Relaxed structures from a DFT study of the etch step (*Si)GeH(OH)2 → *SiH + Ge(OH)2(g) (Ge(OH)2 leaving) on Si(111), with one H on each top Si atom

They can include metastable forms and reference structures, such as a clean host or a free molecule. Learned potentials proposed many of the starting structures, and made any amorphous part.

A molecule (1 Ge, 2 H and 2 O atoms), relaxed in r2SCAN+rVV10:
5
pbc="F F F"
Ge -0.989 -0.048 -0.484
O 0.151 0.953 0.482
H -0.179 1.832 0.69
O 0.093 -1.451 -0.575
H 0.924 -1.286 -0.113
